Relaxed structures: Fm-3m CaF2(110) on R-3 ZnSnF6(01-12)

4 cells of CaF2(110) on 3 of ZnSnF6(01-12), with [001] along [01-1-1]; the film is strained by +1.1% and −2.3% in the plane and +0.9% along its normal. The learned potential PET-MAD placed the film on the substrate, for up to three pairs of terminations. DFT then relaxed up to 6 Å on each side of the interface, with the rest of the substrate held and the rest of the film rigid, and the same atoms of each slab alone.

The interface (40 Ca, 170 F, 15 Sn and 15 Zn atoms), relaxed in r2SCAN+rVV10:
240
Lattice="0 5.4848 0 -15.0001 0 0 0 0 51.2" pbc="T T F"
F -11.791 4.758 6.583
F -6.791 4.758 6.583
F -1.791 4.758 6.583
F -13.511 2.898 7.835
F -8.511 2.898 7.835
F -3.511 2.898 7.835
F -14.153 0.159 7.891
F -9.153 0.159 7.891
F -4.153 0.159 7.891
Sn -12.523 4.571 8.326
Sn -7.523 4.571 8.326
Sn -2.523 4.571 8.326
Zn -14.989 1.805 8.527
Zn -9.989 1.805 8.527
Zn -4.989 1.805 8.527
F -11.631 0.788 8.921
F -6.631 0.788 8.921
F -1.631 0.788 8.921
F -10.963 3.456 8.908
F -5.963 3.456 8.908
F -0.963 3.456 8.908
F -13.174 4.374 10.2
F -8.174 4.374 10.2
F -3.174 4.374 10.2
F -14.212 1.616 10.342
F -9.212 1.616 10.342
F -4.212 1.616 10.342
F -11.593 2.421 11.581
F -6.593 2.421 11.581
F -1.593 2.421 11.581
F -10.874 5.192 11.575
F -5.874 5.192 11.575
F -0.874 5.192 11.575
Sn -10 1.39 12.131
Sn -5 1.39 12.131
Sn 0 1.39 12.131
Zn -12.5 4.132 12.131
Zn -7.5 4.132 12.131
Zn -2.5 4.132 12.131
F -13.391 0.372 12.673
F -8.391 0.372 12.673
F -3.391 0.372 12.673
F -14.13 3.082 12.678
F -9.13 3.082 12.678
F -4.13 3.082 12.678
F -10.739 1.165 13.954
F -5.739 1.165 13.954
F -0.739 1.165 13.954
F -11.761 3.894 13.991
F -6.761 3.894 13.991
F -1.761 3.894 13.991
F -13.37 1.977 15.266
F -8.37 1.977 15.266
F -3.37 1.977 15.266
F -14.109 4.687 15.272
F -9.109 4.687 15.272
F -4.109 4.687 15.272
Zn -10 0.927 15.813
Zn -5 0.927 15.813
Zn 0 0.927 15.813
Sn -12.5 3.669 15.813
Sn -7.5 3.669 15.813
Sn -2.5 3.669 15.813
F -10.891 2.651 16.355
F -5.891 2.651 16.355
F -0.891 2.651 16.355
F -11.63 5.361 16.36
F -6.63 5.361 16.36
F -1.63 5.361 16.36
F -13.239 3.444 17.636
F -8.239 3.444 17.636
F -3.239 3.444 17.636
F -14.261 0.689 17.673
F -9.261 0.689 17.673
F -4.261 0.689 17.673
F -10.87 4.256 18.948
F -5.87 4.256 18.948
F -0.87 4.256 18.948
F -11.609 1.481 18.954
F -6.609 1.481 18.954
F -1.609 1.481 18.954
Sn -10.002 0.461 19.474
Sn -5.003 0.462 19.482
Sn 0 0.461 19.476
Zn -12.494 3.201 19.519
Zn -7.491 3.199 19.537
Zn -2.499 3.203 19.506
F -14.128 2.141 20.039
F -9.125 2.137 20.038
F -4.135 2.142 20.038
F -13.403 4.923 20.023
F -8.401 4.922 20.02
F -3.412 4.92 20.038
F -10.775 0.239 21.268
F -5.748 0.227 21.297
F -0.758 0.227 21.273
F -6.786 2.923 21.438
F -11.761 2.966 21.392
F -1.82 2.982 21.389
F -13.296 1.034 22.638
F -9.031 3.861 22.608
F -8.353 1.022 22.684
F -3.416 1.119 22.733
F -13.984 3.85 22.684
F -4.008 3.883 22.864
Zn -14.939 0.028 23.089
Zn -10.012 0.007 23.088
Zn -5.039 0.049 23.147
Sn -12.434 2.732 23.242
Sn -7.524 2.741 23.278
Sn -2.403 2.767 23.264
F -0.748 1.722 23.603
F -10.825 1.671 23.703
F -1.441 4.446 23.734
F -5.93 1.672 23.84
F -11.475 4.388 23.774
F -6.52 4.382 23.787
F -13.256 2.48 24.943
F -8.497 2.588 24.912
F -2.909 2.474 25.069
F -11.215 1.11 27.078
F -7.452 1.099 27.135
F -0.02 1.098 27.094
F -11.221 3.746 27.076
F -0.025 3.744 27.112
F -3.791 1.081 27.191
F -7.436 3.763 27.172
F -3.79 3.76 27.223
Ca -13.124 2.426 27.29
Ca -9.333 2.437 27.267
Ca -1.902 2.423 27.311
Ca -5.611 2.425 27.395
Ca -14.996 5.166 28.988
Ca -11.235 5.172 28.971
Ca -7.495 5.171 29.031
F -13.115 1.056 29.081
F -9.364 1.07 29.082
F -1.866 1.058 29.112
F -13.111 3.797 29.082
F -9.37 3.793 29.085
F -1.864 3.789 29.119
Ca -3.745 5.167 29.059
F -5.628 1.055 29.165
F -5.627 3.795 29.176
F -14.983 1.039 31.003
F -11.242 1.038 30.995
F -7.507 1.044 31.022
F -3.736 1.046 31.028
Ca -13.113 2.426 31.033
Ca -9.376 2.428 31.035
Ca -1.856 2.426 31.046
F -14.982 3.812 31.005
F -11.243 3.815 30.998
F -7.509 3.812 31.022
F -3.734 3.807 31.031
Ca -5.623 2.427 31.07
F -13.116 1.069 32.95
F -9.366 1.069 32.95
F -5.616 1.069 32.95
F -1.866 1.069 32.95
F -13.116 3.784 32.95
F -9.366 3.784 32.95
F -5.616 3.784 32.95
F -1.866 3.784 32.95
Ca -14.991 5.168 32.95
Ca -11.241 5.168 32.95
Ca -7.491 5.168 32.95
Ca -3.741 5.168 32.95
F -14.991 1.041 34.886
F -11.241 1.041 34.886
F -7.491 1.041 34.886
F -3.741 1.041 34.886
Ca -13.116 2.426 34.886
Ca -9.366 2.426 34.886
Ca -5.616 2.426 34.886
Ca -1.866 2.426 34.886
F -14.991 3.811 34.886
F -11.241 3.811 34.886
F -7.491 3.811 34.886
F -3.741 3.811 34.886
F -13.116 1.069 36.822
F -9.366 1.069 36.822
F -5.616 1.069 36.822
F -1.866 1.069 36.822
F -13.116 3.784 36.822
F -9.366 3.784 36.822
F -5.616 3.784 36.822
F -1.866 3.784 36.822
Ca -14.991 5.168 36.822
Ca -11.241 5.168 36.822
Ca -7.491 5.168 36.822
Ca -3.741 5.168 36.822
F -14.991 1.041 38.758
F -11.241 1.041 38.758
F -7.491 1.041 38.758
F -3.741 1.041 38.758
Ca -13.116 2.426 38.758
Ca -9.366 2.426 38.758
Ca -5.616 2.426 38.758
Ca -1.866 2.426 38.758
F -14.991 3.811 38.758
F -11.241 3.811 38.758
F -7.491 3.811 38.758
F -3.741 3.811 38.758
F -13.116 1.069 40.702
F -9.366 1.069 40.702
F -5.615 1.069 40.702
F -1.865 1.069 40.702
F -13.115 3.783 40.703
F -9.365 3.783 40.703
F -5.615 3.783 40.703
F -1.865 3.783 40.703
Ca -14.991 5.168 40.67
Ca -11.241 5.168 40.67
Ca -7.491 5.168 40.67
Ca -3.741 5.168 40.67
F -14.989 1.05 42.603
F -11.239 1.05 42.603
F -7.489 1.05 42.603
F -3.739 1.05 42.603
F -14.989 3.804 42.605
F -11.239 3.804 42.605
F -7.489 3.804 42.605
F -3.739 3.804 42.605
Ca -13.115 2.427 42.714
Ca -9.365 2.427 42.714
Ca -5.615 2.427 42.714
Ca -1.865 2.427 42.714
Ca -14.988 5.169 44.392
Ca -11.238 5.169 44.392
Ca -7.488 5.169 44.392
Ca -3.738 5.169 44.392
F -13.113 0.993 44.582
F -9.363 0.993 44.582
F -5.613 0.993 44.582
F -1.863 0.993 44.582
F -13.114 3.862 44.59
F -9.364 3.862 44.59
F -5.614 3.862 44.59
F -1.864 3.862 44.59

The strained slab of Fm-3m CaF2(110) alone (40 Ca and 80 F atoms), relaxed in r2SCAN+rVV10:
120
Lattice="0 5.4848 0 -15.0001 0 0 0 0 30.72" pbc="T T F"
F -14.985 1.11 6.648
F -11.234 1.11 6.648
F -7.484 1.11 6.648
F -3.735 1.109 6.647
F -14.985 3.734 6.649
F -11.234 3.734 6.649
F -7.484 3.734 6.649
F -3.735 3.735 6.649
Ca -13.109 2.422 6.825
Ca -9.359 2.422 6.825
Ca -5.61 2.422 6.825
Ca -1.86 2.422 6.825
Ca -14.985 5.165 8.513
Ca -11.235 5.164 8.513
Ca -7.485 5.164 8.513
Ca -3.735 5.164 8.513
F -13.11 1.056 8.617
F -9.36 1.056 8.617
F -5.61 1.056 8.617
F -1.86 1.056 8.617
F -13.11 3.788 8.617
F -9.36 3.788 8.617
F -5.61 3.788 8.617
F -1.86 3.788 8.617
F -14.986 1.037 10.518
F -11.235 1.037 10.518
F -7.485 1.037 10.518
F -3.735 1.037 10.518
F -14.985 3.808 10.518
F -11.236 3.808 10.518
F -7.485 3.808 10.518
F -3.735 3.807 10.518
Ca -13.111 2.422 10.552
Ca -9.361 2.422 10.552
Ca -5.61 2.422 10.552
Ca -1.861 2.422 10.552
F -13.111 1.065 12.457
F -9.361 1.065 12.457
F -5.611 1.065 12.457
F -1.861 1.065 12.457
F -13.111 3.78 12.457
F -9.361 3.78 12.457
F -5.611 3.78 12.457
F -1.861 3.78 12.457
Ca -14.986 5.164 12.457
Ca -11.236 5.164 12.457
Ca -7.486 5.164 12.457
Ca -3.736 5.164 12.457
F -14.986 1.037 14.393
F -11.236 1.037 14.393
F -7.486 1.037 14.393
F -3.736 1.037 14.393
Ca -13.111 2.422 14.393
Ca -9.361 2.422 14.393
Ca -5.611 2.422 14.393
Ca -1.861 2.422 14.393
F -14.986 3.807 14.393
F -11.236 3.807 14.393
F -7.486 3.807 14.393
F -3.736 3.807 14.393
F -13.111 1.065 16.329
F -9.361 1.065 16.329
F -5.611 1.065 16.329
F -1.861 1.065 16.329
F -13.111 3.78 16.329
F -9.361 3.78 16.329
F -5.611 3.78 16.329
F -1.861 3.78 16.329
Ca -14.986 5.164 16.329
Ca -11.236 5.164 16.329
Ca -7.486 5.164 16.329
Ca -3.736 5.164 16.329
F -14.986 1.037 18.265
F -11.236 1.037 18.265
F -7.486 1.037 18.265
F -3.736 1.037 18.265
Ca -13.111 2.422 18.265
Ca -9.361 2.422 18.265
Ca -5.611 2.422 18.265
Ca -1.861 2.422 18.265
F -14.986 3.807 18.265
F -11.236 3.807 18.265
F -7.486 3.807 18.265
F -3.736 3.807 18.265
F -13.111 1.065 20.209
F -9.361 1.065 20.209
F -5.611 1.065 20.209
F -1.861 1.065 20.209
F -13.11 3.779 20.21
F -9.36 3.779 20.21
F -5.61 3.779 20.21
F -1.86 3.779 20.21
Ca -14.986 5.164 20.177
Ca -11.236 5.164 20.177
Ca -7.486 5.164 20.177
Ca -3.736 5.164 20.177
F -14.984 1.046 22.11
F -11.234 1.046 22.11
F -7.484 1.046 22.11
F -3.734 1.046 22.11
F -14.984 3.799 22.112
F -11.234 3.799 22.112
F -7.484 3.799 22.112
F -3.734 3.799 22.112
Ca -13.11 2.423 22.221
Ca -9.36 2.423 22.221
Ca -5.61 2.423 22.221
Ca -1.86 2.423 22.221
Ca -14.984 5.165 23.898
Ca -11.234 5.165 23.898
Ca -7.483 5.165 23.898
Ca -3.733 5.165 23.898
F -13.108 0.989 24.089
F -9.358 0.989 24.089
F -5.608 0.989 24.089
F -1.858 0.989 24.089
F -13.109 3.858 24.097
F -9.359 3.858 24.097
F -5.609 3.858 24.097
F -1.859 3.858 24.097
